Relaxed structures: K5CoSeO2

One point defect at a time was put into K5CoSeO2: O vacancy; Co vacancy; Se vacancy. The perfect cell has 36 atoms. Its lattice was held, and the atoms relaxed.

K5CoSeO2 (P4/mmm), spin-polarized, relaxed in r2SCAN+rVV10:
{"group": "P4/mmm", "cell": {"a": 5.257, "c": 8.687}, "sites": [["Co", "1b", 0, 0, 0.5], ["K", "1a", 0, 0, 0], ["K", "4i", 0, 0.5, 0.2623], ["O", "2g", 0, 0, 0.3003], ["Se", "1c", 0.5, 0.5, 0]]}

A neutral O vacancy in K5CoSeO2 (P4/mmm), 36-atom cell, spin-polarized, relaxed in PBEsol:
{"group": "I4mm", "cell": {"a": 10.538, "c": 17.309}, "sites": [["Co", "2a", 0, 0, 0.2527], ["Co", "2a", 0, 0, 0.7498], ["Co", "4b", 0, 0.5, 0.25], ["K", "2a", 0, 0, 0.5006], ["K", "2a", 0, 0, 0.9952], ["K", "4b", 0, 0.5, 0.4993], ["K", "8d", 0, 0.2497, 0.6331], ["K", "8d", 0, 0.2506, 0.866], ["K", "8d", 0, 0.2509, 0.3664], ["K", "8d", 0, 0.2567, 0.1337], ["O", "2a", 0, 0, 0.3515], ["O", "2a", 0, 0, 0.6501], ["O", "2a", 0, 0, 0.8496], ["O", "4b", 0, 0.5, 0.1501], ["O", "4b", 0, 0.5, 0.3497], ["Se", "8c", 0.2468, 0.2468, 0.0012]]}

A neutral O vacancy in K5CoSeO2 (P4/mmm), 36-atom cell, spin-polarized, relaxed in r2SCAN+rVV10:
{"group": "I4mm", "cell": {"a": 10.515, "c": 17.375}, "sites": [["Co", "2a", 0, 0, 0.2538], ["Co", "2a", 0, 0, 0.75], ["Co", "4b", 0, 0.5, 0.2499], ["K", "2a", 0, 0, 0.5014], ["K", "2a", 0, 0, 0.995], ["K", "4b", 0, 0.5, 0.4991], ["K", "8d", 0, 0.2496, 0.6325], ["K", "8d", 0, 0.2507, 0.8664], ["K", "8d", 0, 0.2516, 0.3681], ["K", "8d", 0, 0.2577, 0.1319], ["O", "2a", 0, 0, 0.3522], ["O", "2a", 0, 0, 0.6501], ["O", "2a", 0, 0, 0.85], ["O", "4b", 0, 0.5, 0.1497], ["O", "4b", 0, 0.5, 0.3497], ["Se", "8c", 0.2469, 0.2469, 0.0011]]}

A neutral Co vacancy in K5CoSeO2 (P4/mmm), 36-atom cell, spin-polarized, relaxed in r2SCAN:
{"group": "I4/mmm", "cell": {"a": 10.59, "c": 17.459}, "sites": [["Co", "2b", 0, 0, 0.5], ["Co", "4c", 0, 0.5, 0], ["K", "4d", 0, 0.5, 0.25], ["K", "4e", 0, 0, 0.2525], ["K", "16n", 0, 0.2366, 0.1178], ["K", "16n", 0, 0.2512, 0.3756], ["O", "4e", 0, 0, 0.1142], ["O", "4e", 0, 0, 0.4016], ["O", "8g", 0, 0.5, 0.0988], ["Se", "8f", 0.25, 0.25, 0.25]]}

A neutral Co vacancy in K5CoSeO2 (P4/mmm), 36-atom cell, spin-polarized, relaxed in PBEsol:
{"group": "I4/mmm", "cell": {"a": 10.538, "c": 17.309}, "sites": [["Co", "2b", 0, 0, 0.5], ["Co", "4c", 0, 0.5, 0], ["K", "4d", 0, 0.5, 0.25], ["K", "4e", 0, 0, 0.2519], ["K", "16n", 0, 0.2377, 0.1175], ["K", "16n", 0, 0.2512, 0.3774], ["O", "4e", 0, 0, 0.1131], ["O", "4e", 0, 0, 0.4011], ["O", "8g", 0, 0.5, 0.0992], ["Se", "8f", 0.25, 0.25, 0.25]]}

A neutral Co vacancy in K5CoSeO2 (P4/mmm), 36-atom cell, spin-polarized, relaxed in r2SCAN+rVV10:
{"group": "I4/mmm", "cell": {"a": 10.515, "c": 17.375}, "sites": [["Co", "2b", 0, 0, 0.5], ["Co", "4c", 0, 0.5, 0], ["K", "4d", 0, 0.5, 0.25], ["K", "4e", 0, 0, 0.2519], ["K", "16n", 0, 0.2377, 0.1173], ["K", "16n", 0, 0.2511, 0.3755], ["O", "4e", 0, 0, 0.113], ["O", "4e", 0, 0, 0.4012], ["O", "8g", 0, 0.5, 0.0991], ["Se", "8f", 0.25, 0.25, 0.25]]}

A neutral Se vacancy in K5CoSeO2 (P4/mmm), 36-atom cell, spin-polarized, relaxed in r2SCAN:
{"group": "I4/mmm", "cell": {"a": 10.59, "c": 17.459}, "sites": [["Co", "8f", 0.25, 0.25, 0.25], ["K", "8h", 0.2446, 0.2446, 0], ["K", "16n", 0, 0.2474, 0.1313], ["K", "16n", 0, 0.258, 0.3655], ["O", "16m", 0.2497, 0.2497, 0.1499], ["Se", "2a", 0, 0, 0], ["Se", "4c", 0, 0.5, 0]]}

A neutral Se vacancy in K5CoSeO2 (P4/mmm), 36-atom cell, spin-polarized, relaxed in PBEsol:
{"group": "I4/mmm", "cell": {"a": 10.538, "c": 17.309}, "sites": [["Co", "8f", 0.25, 0.25, 0.25], ["K", "8h", 0.241, 0.241, 0], ["K", "16n", 0, 0.2483, 0.1344], ["K", "16n", 0, 0.2572, 0.3646], ["O", "16m", 0.2492, 0.2492, 0.1502], ["Se", "2a", 0, 0, 0], ["Se", "4c", 0, 0.5, 0]]}

A neutral Se vacancy in K5CoSeO2 (P4/mmm), 36-atom cell, spin-polarized, relaxed in r2SCAN+rVV10:
{"group": "I4/mmm", "cell": {"a": 10.515, "c": 17.375}, "sites": [["Co", "8f", 0.25, 0.25, 0.25], ["K", "8h", 0.2443, 0.2443, 0], ["K", "16n", 0, 0.2474, 0.1312], ["K", "16n", 0, 0.258, 0.3657], ["O", "16m", 0.2497, 0.2497, 0.1496], ["Se", "2a", 0, 0, 0], ["Se", "4c", 0, 0.5, 0]]}
